Relaxed crystal structures

RhSe (P63/mmc), relaxed in r2SCAN:
{"group": "P6_3/mmc", "cell": {"a": 3.716, "c": 5.666}, "sites": [["Rh", "2a", 0, 0, 0], ["Se", "2c", "1/3", "2/3", 0.25]]}

Rh3CdIn2 (P-3m1), relaxed in r2SCAN:
{"group": "P-3m1", "cell": {"a": 4.517, "c": 5.543}, "sites": [["Cd", "1a", 0, 0, 0], ["In", "2d", "1/3", "2/3", 0.3248], ["Rh", "1b", 0, 0, 0.5], ["Rh", "2d", "1/3", "2/3", 0.8243]]}

Rh3CdIn2 (P4/mmm), relaxed in r2SCAN:
{"group": "P4/mmm", "cell": {"a": 3.196, "c": 9.606}, "sites": [["Cd", "1a", 0, 0, 0], ["In", "2g", 0, 0, 0.331], ["Rh", "1d", 0.5, 0.5, 0.5], ["Rh", "2h", 0.5, 0.5, 0.1725]]}

Lu2Rh3Cd (P-3m1), relaxed in r2SCAN:
{"group": "P-3m1", "cell": {"a": 4.653, "c": 5.619}, "sites": [["Cd", "1a", 0, 0, 0], ["Lu", "2d", "1/3", "2/3", 0.3152], ["Rh", "1b", 0, 0, 0.5], ["Rh", "2d", "1/3", "2/3", 0.8198]]}

Lu2Rh3Cd (P4/mmm), relaxed in r2SCAN:
{"group": "P4/mmm", "cell": {"a": 3.314, "c": 9.659}, "sites": [["Cd", "1a", 0, 0, 0], ["Lu", "2g", 0, 0, 0.3256], ["Rh", "1d", 0.5, 0.5, 0.5], ["Rh", "2h", 0.5, 0.5, 0.1623]]}

La2Rh3Cd (P-3m1), relaxed in PBE:
{"group": "P-3m1", "cell": {"a": 4.982, "c": 5.829}, "sites": [["Cd", "1a", 0, 0, 0], ["La", "2d", "1/3", "2/3", 0.3071], ["Rh", "1b", 0, 0, 0.5], ["Rh", "2d", "1/3", "2/3", 0.8064]]}

LuRh3CdIn (P3m1), relaxed in PBE:
{"group": "P3m1", "cell": {"a": 4.635, "c": 5.614}, "sites": [["Cd", "1a", 0, 0, 0], ["Lu", "1b", "1/3", "2/3", 0.3183], ["In", "1c", "2/3", "1/3", 0.6558], ["Rh", "1a", 0, 0, 0.5059], ["Rh", "1b", "1/3", "2/3", 0.8167], ["Rh", "1c", "2/3", "1/3", 0.1487]]}

Mg2Rh2AgCd (P-3m1), relaxed in PBE:
{"group": "P-3m1", "cell": {"a": 4.541, "c": 5.542}, "sites": [["Cd", "1a", 0, 0, 0], ["Mg", "2d", "1/3", "2/3", 0.313], ["Ag", "1b", 0, 0, 0.5], ["Rh", "2d", "1/3", "2/3", 0.8174]]}

YRh3CdIn (P3m1), relaxed in r2SCAN:
{"group": "P3m1", "cell": {"a": 4.632, "c": 5.594}, "sites": [["Cd", "1a", 0, 0, 0], ["Y", "1b", "1/3", "2/3", 0.3183], ["In", "1c", "2/3", "1/3", 0.6559], ["Rh", "1a", 0, 0, 0.5111], ["Rh", "1b", "1/3", "2/3", 0.8165], ["Rh", "1c", "2/3", "1/3", 0.1434]]}

CaRh3CdSn (P3m1), relaxed in PBE:
{"group": "P3m1", "cell": {"a": 4.649, "c": 5.634}, "sites": [["Cd", "1a", 0, 0, 0], ["Ca", "1b", "1/3", "2/3", 0.299], ["Sn", "1c", "2/3", "1/3", 0.6319], ["Rh", "1a", 0, 0, 0.5112], ["Rh", "1b", "1/3", "2/3", 0.7956], ["Rh", "1c", "2/3", "1/3", 0.1159]]}

La2Rh3Zn (R-3m), relaxed in r2SCAN:
{"group": "R-3m", "cell": {"a": 5.734, "c": 11.959}, "sites": [["Zn", "3a", 0, 0, 0], ["La", "6c", 0, 0, 0.3652], ["Rh", "9d", 0.5, 0, 0.5]]}

Ac2Rh3Zn (R-3m), relaxed in PBE:
{"group": "R-3m", "cell": {"a": 5.852, "c": 12.48}, "sites": [["Zn", "3a", 0, 0, 0], ["Ac", "6c", 0, 0, 0.3668], ["Rh", "9d", 0.5, 0, 0.5]]}

ScRh3HgIn (P3m1), relaxed in r2SCAN:
{"group": "P3m1", "cell": {"a": 4.542, "c": 5.517}, "sites": [["Hg", "1a", 0, 0, 0], ["Sc", "1b", "1/3", "2/3", 0.3107], ["In", "1c", "2/3", "1/3", 0.6503], ["Rh", "1a", 0, 0, 0.4989], ["Rh", "1b", "1/3", "2/3", 0.8075], ["Rh", "1c", "2/3", "1/3", 0.1541]]}

Ac2Rh3Zn (R-3m), relaxed in r2SCAN:
{"group": "R-3m", "cell": {"a": 5.846, "c": 12.304}, "sites": [["Zn", "3a", 0, 0, 0], ["Ac", "6c", 0, 0, 0.3653], ["Rh", "9d", 0.5, 0, 0.5]]}
